Relaxed surfaces of Zn3Ni11Pt20Cu4Au4 (Cmmm)

Miller indices refer to the conventional cell with roughly a = 76.5 Å, b = 3.9 Å, c = 3.9 Å. A slab's termination, or an adsorbate's site, needn't be the most stable one. Unless it was free, the lattice is the bulk crystal's, which may come from another functional.

A (100) slab (4 Au, 4 Cu, 11 Ni, 20 Pt and 3 Zn atoms, net moment 15.6 μB), relaxed in r2SCAN:
42
Lattice="3.8997 0 0 0 3.8992 0 0 0 50.2698" pbc="T T F"
Au 0 0 7.124
Au 1.95 1.95 7.116
Pt 1.95 0 9.265
Pt 0 1.95 9.265
Zn 0 0 11.009
Ni 1.95 1.95 11.022
Pt 1.95 0 12.818
Pt 0 1.95 12.818
Ni 0 0 14.565
Ni 1.95 1.95 14.567
Pt 1.95 0 16.282
Pt 0 1.95 16.282
Cu 0 0 18.079
Cu 1.95 1.95 18.078
Pt 1.95 0 19.875
Pt 0 1.95 19.876
Ni 0 0 21.59
Ni 1.95 1.95 21.595
Pt 1.95 0 23.337
Pt 0 1.95 23.338
Zn 0 0 25.135
Ni 1.95 1.95 25.135
Pt 1.95 0 26.932
Pt 0 1.95 26.932
Ni 0 0 28.68
Ni 1.95 1.95 28.675
Pt 1.95 0 30.394
Pt 0 1.95 30.394
Cu 0 0 32.191
Cu 1.95 1.95 32.192
Pt 1.95 0 33.988
Pt 0 1.95 33.988
Ni 0 0 35.705
Ni 1.95 1.95 35.703
Pt 1.95 0 37.451
Pt 0 1.95 37.451
Ni 1.95 1.95 39.248
Zn 0 0 39.261
Pt 1.95 0 41.005
Pt 0 1.95 41.005
Au 0 0 43.146
Au 1.95 1.95 43.154

A (100) slab with O added as an adsorbate (8 Au, 8 Cu, 22 Ni, 1 O, 40 Pt and 6 Zn atoms, net moment 32 μB), relaxed in r2SCAN with the first 76 atoms held:
85
Lattice="3.8997 3.8992 0 -3.8997 3.8992 0 0 0 50.2698" pbc="T T F"
Au 0 0 5.874
Au -1.95 1.95 5.866
Au 1.95 1.95 5.866
Au 0 3.899 5.874
Pt 0 1.95 8.015
Pt -1.95 3.899 8.015
Pt 1.95 3.899 8.015
Pt 0 5.849 8.015
Zn 0 0 9.759
Ni -1.95 1.95 9.772
Ni 1.95 1.95 9.772
Zn 0 3.899 9.759
Pt 0 1.95 11.568
Pt -1.95 3.899 11.568
Pt 1.95 3.899 11.568
Pt 0 5.849 11.568
Ni 0 0 13.315
Ni -1.95 1.95 13.317
Ni 1.95 1.95 13.317
Ni 0 3.899 13.315
Pt 0 1.95 15.032
Pt -1.95 3.899 15.032
Pt 1.95 3.899 15.032
Pt 0 5.849 15.032
Cu 0 0 16.829
Cu -1.95 1.95 16.828
Cu 1.95 1.95 16.828
Cu 0 3.899 16.829
Pt 0 1.95 18.626
Pt -1.95 3.899 18.625
Pt 1.95 3.899 18.625
Pt 0 5.849 18.626
Ni 0 0 20.34
Ni -1.95 1.95 20.345
Ni 1.95 1.95 20.345
Ni 0 3.899 20.34
Pt 0 1.95 22.088
Pt -1.95 3.899 22.087
Pt 1.95 3.899 22.087
Pt 0 5.849 22.088
Zn 0 0 23.885
Ni -1.95 1.95 23.885
Ni 1.95 1.95 23.885
Zn 0 3.899 23.885
Pt 0 1.95 25.682
Pt -1.95 3.899 25.682
Pt 1.95 3.899 25.682
Pt 0 5.849 25.682
Ni 0 0 27.43
Ni -1.95 1.95 27.425
Ni 1.95 1.95 27.425
Ni 0 3.899 27.43
Pt 0 1.95 29.144
Pt -1.95 3.899 29.144
Pt 1.95 3.899 29.144
Pt 0 5.849 29.144
Cu 0 0 30.941
Cu -1.95 1.95 30.942
Cu 1.95 1.95 30.942
Cu 0 3.899 30.941
Pt 0 1.95 32.738
Pt -1.95 3.899 32.738
Pt 1.95 3.899 32.738
Pt 0 5.849 32.738
Ni 0 0 34.455
Ni -1.95 1.95 34.453
Ni 1.95 1.95 34.453
Ni 0 3.899 34.455
Pt 0 1.95 36.201
Pt -1.95 3.899 36.201
Pt 1.95 3.899 36.201
Pt 0 5.849 36.201
Zn 0 0 38.011
Ni -1.95 1.95 37.998
Ni 1.95 1.95 37.998
Zn 0 3.899 38.011
Pt 0 1.948 39.699
Pt -1.949 3.899 39.712
Pt 1.949 3.899 39.712
Pt 0 5.851 39.936
Au 0 3.928 41.924
Au -1.953 5.843 41.921
Au 1.953 5.843 41.921
Au 0 7.755 41.94
O 0 1.924 43.041

A (100) slab with O added as an adsorbate (8 Au, 8 Cu, 22 Ni, 1 O, 40 Pt and 6 Zn atoms, net moment 31.6 μB), relaxed in r2SCAN with the first 76 atoms held:
85
Lattice="3.8997 3.8992 0 -3.8997 3.8992 0 0 0 50.2698" pbc="T T F"
Au 0 0 5.874
Au -1.95 1.95 5.866
Au 1.95 1.95 5.866
Au 0 3.899 5.874
Pt 0 1.95 8.015
Pt -1.95 3.899 8.015
Pt 1.95 3.899 8.015
Pt 0 5.849 8.015
Zn 0 0 9.759
Ni -1.95 1.95 9.772
Ni 1.95 1.95 9.772
Zn 0 3.899 9.759
Pt 0 1.95 11.568
Pt -1.95 3.899 11.568
Pt 1.95 3.899 11.568
Pt 0 5.849 11.568
Ni 0 0 13.315
Ni -1.95 1.95 13.317
Ni 1.95 1.95 13.317
Ni 0 3.899 13.315
Pt 0 1.95 15.032
Pt -1.95 3.899 15.032
Pt 1.95 3.899 15.032
Pt 0 5.849 15.032
Cu 0 0 16.829
Cu -1.95 1.95 16.828
Cu 1.95 1.95 16.828
Cu 0 3.899 16.829
Pt 0 1.95 18.626
Pt -1.95 3.899 18.625
Pt 1.95 3.899 18.625
Pt 0 5.849 18.626
Ni 0 0 20.34
Ni -1.95 1.95 20.345
Ni 1.95 1.95 20.345
Ni 0 3.899 20.34
Pt 0 1.95 22.088
Pt -1.95 3.899 22.087
Pt 1.95 3.899 22.087
Pt 0 5.849 22.088
Zn 0 0 23.885
Ni -1.95 1.95 23.885
Ni 1.95 1.95 23.885
Zn 0 3.899 23.885
Pt 0 1.95 25.682
Pt -1.95 3.899 25.682
Pt 1.95 3.899 25.682
Pt 0 5.849 25.682
Ni 0 0 27.43
Ni -1.95 1.95 27.425
Ni 1.95 1.95 27.425
Ni 0 3.899 27.43
Pt 0 1.95 29.144
Pt -1.95 3.899 29.144
Pt 1.95 3.899 29.144
Pt 0 5.849 29.144
Cu 0 0 30.941
Cu -1.95 1.95 30.942
Cu 1.95 1.95 30.942
Cu 0 3.899 30.941
Pt 0 1.95 32.738
Pt -1.95 3.899 32.738
Pt 1.95 3.899 32.738
Pt 0 5.849 32.738
Ni 0 0 34.455
Ni -1.95 1.95 34.453
Ni 1.95 1.95 34.453
Ni 0 3.899 34.455
Pt 0 1.95 36.201
Pt -1.95 3.899 36.201
Pt 1.95 3.899 36.201
Pt 0 5.849 36.201
Zn 0 0 38.011
Ni -1.95 1.95 37.998
Ni 1.95 1.95 37.998
Zn 0 3.899 38.011
Pt -0.009 1.934 39.732
Pt -1.965 3.89 39.732
Pt 1.95 3.879 39.763
Pt -0.02 5.849 39.763
Au -0.015 3.884 41.857
Au -1.952 5.845 41.924
Au 1.93 5.829 41.858
Au 3.818 3.817 41.973
O 0.942 0.96 43.361

A (100) slab with O2H added as an adsorbate (8 Au, 8 Cu, 1 H, 22 Ni, 2 O, 40 Pt and 6 Zn atoms, net moment 31.5 μB), relaxed in r2SCAN with the first 76 atoms held:
87
Lattice="3.8997 3.8992 0 -3.8997 3.8992 0 0 0 50.2698" pbc="T T F"
Au 0 0 5.874
Au -1.95 1.95 5.866
Au 1.95 1.95 5.866
Au 0 3.899 5.874
Pt 0 1.95 8.015
Pt -1.95 3.899 8.015
Pt 1.95 3.899 8.015
Pt 0 5.849 8.015
Zn 0 0 9.759
Ni -1.95 1.95 9.772
Ni 1.95 1.95 9.772
Zn 0 3.899 9.759
Pt 0 1.95 11.568
Pt -1.95 3.899 11.568
Pt 1.95 3.899 11.568
Pt 0 5.849 11.568
Ni 0 0 13.315
Ni -1.95 1.95 13.317
Ni 1.95 1.95 13.317
Ni 0 3.899 13.315
Pt 0 1.95 15.032
Pt -1.95 3.899 15.032
Pt 1.95 3.899 15.032
Pt 0 5.849 15.032
Cu 0 0 16.829
Cu -1.95 1.95 16.828
Cu 1.95 1.95 16.828
Cu 0 3.899 16.829
Pt 0 1.95 18.626
Pt -1.95 3.899 18.625
Pt 1.95 3.899 18.625
Pt 0 5.849 18.626
Ni 0 0 20.34
Ni -1.95 1.95 20.345
Ni 1.95 1.95 20.345
Ni 0 3.899 20.34
Pt 0 1.95 22.088
Pt -1.95 3.899 22.087
Pt 1.95 3.899 22.087
Pt 0 5.849 22.088
Zn 0 0 23.885
Ni -1.95 1.95 23.885
Ni 1.95 1.95 23.885
Zn 0 3.899 23.885
Pt 0 1.95 25.682
Pt -1.95 3.899 25.682
Pt 1.95 3.899 25.682
Pt 0 5.849 25.682
Ni 0 0 27.43
Ni -1.95 1.95 27.425
Ni 1.95 1.95 27.425
Ni 0 3.899 27.43
Pt 0 1.95 29.144
Pt -1.95 3.899 29.144
Pt 1.95 3.899 29.144
Pt 0 5.849 29.144
Cu 0 0 30.941
Cu -1.95 1.95 30.942
Cu 1.95 1.95 30.942
Cu 0 3.899 30.941
Pt 0 1.95 32.738
Pt -1.95 3.899 32.738
Pt 1.95 3.899 32.738
Pt 0 5.849 32.738
Ni 0 0 34.455
Ni -1.95 1.95 34.453
Ni 1.95 1.95 34.453
Ni 0 3.899 34.455
Pt 0 1.95 36.201
Pt -1.95 3.899 36.201
Pt 1.95 3.899 36.201
Pt 0 5.849 36.201
Zn 0 0 38.011
Ni -1.95 1.95 37.998
Ni 1.95 1.95 37.998
Zn 0 3.899 38.011
Pt -0.004 1.947 39.734
Pt -1.958 3.894 39.733
Pt 1.958 3.886 39.767
Pt -0.012 5.839 39.762
Au 0.037 3.868 41.865
Au 3.731 3.854 41.92
Au -1.974 5.756 41.917
Au 1.903 5.893 41.871
O -3.061 4.624 43.699
O -2.31 3.535 44.277
H -1.47 3.969 44.491

A (100) slab with O2H added as an adsorbate (8 Au, 8 Cu, 1 H, 22 Ni, 2 O, 40 Pt and 6 Zn atoms, net moment 31.5 μB), relaxed in r2SCAN with the first 76 atoms held:
87
Lattice="3.8997 3.8992 0 -3.8997 3.8992 0 0 0 50.2698" pbc="T T F"
Au 0 0 5.874
Au -1.95 1.95 5.866
Au 1.95 1.95 5.866
Au 0 3.899 5.874
Pt 0 1.95 8.015
Pt -1.95 3.899 8.015
Pt 1.95 3.899 8.015
Pt 0 5.849 8.015
Zn 0 0 9.759
Ni -1.95 1.95 9.772
Ni 1.95 1.95 9.772
Zn 0 3.899 9.759
Pt 0 1.95 11.568
Pt -1.95 3.899 11.568
Pt 1.95 3.899 11.568
Pt 0 5.849 11.568
Ni 0 0 13.315
Ni -1.95 1.95 13.317
Ni 1.95 1.95 13.317
Ni 0 3.899 13.315
Pt 0 1.95 15.032
Pt -1.95 3.899 15.032
Pt 1.95 3.899 15.032
Pt 0 5.849 15.032
Cu 0 0 16.829
Cu -1.95 1.95 16.828
Cu 1.95 1.95 16.828
Cu 0 3.899 16.829
Pt 0 1.95 18.626
Pt -1.95 3.899 18.625
Pt 1.95 3.899 18.625
Pt 0 5.849 18.626
Ni 0 0 20.34
Ni -1.95 1.95 20.345
Ni 1.95 1.95 20.345
Ni 0 3.899 20.34
Pt 0 1.95 22.088
Pt -1.95 3.899 22.087
Pt 1.95 3.899 22.087
Pt 0 5.849 22.088
Zn 0 0 23.885
Ni -1.95 1.95 23.885
Ni 1.95 1.95 23.885
Zn 0 3.899 23.885
Pt 0 1.95 25.682
Pt -1.95 3.899 25.682
Pt 1.95 3.899 25.682
Pt 0 5.849 25.682
Ni 0 0 27.43
Ni -1.95 1.95 27.425
Ni 1.95 1.95 27.425
Ni 0 3.899 27.43
Pt 0 1.95 29.144
Pt -1.95 3.899 29.144
Pt 1.95 3.899 29.144
Pt 0 5.849 29.144
Cu 0 0 30.941
Cu -1.95 1.95 30.942
Cu 1.95 1.95 30.942
Cu 0 3.899 30.941
Pt 0 1.95 32.738
Pt -1.95 3.899 32.738
Pt 1.95 3.899 32.738
Pt 0 5.849 32.738
Ni 0 0 34.455
Ni -1.95 1.95 34.453
Ni 1.95 1.95 34.453
Ni 0 3.899 34.455
Pt 0 1.95 36.201
Pt -1.95 3.899 36.201
Pt 1.95 3.899 36.201
Pt 0 5.849 36.201
Zn 0 0 38.011
Ni -1.95 1.95 37.998
Ni 1.95 1.95 37.998
Zn 0 3.899 38.011
Pt 1.954 3.9 39.734
Pt 0.003 5.854 39.735
Pt 0.016 1.945 39.761
Pt -1.946 3.912 39.764
Au 0.075 0.118 41.922
Au -1.958 1.968 41.854
Au 0.022 3.88 41.866
Au -1.884 5.874 41.915
O 3.073 3.078 43.691
O 0.095 6.07 44.333
H 0.637 6.689 44.843
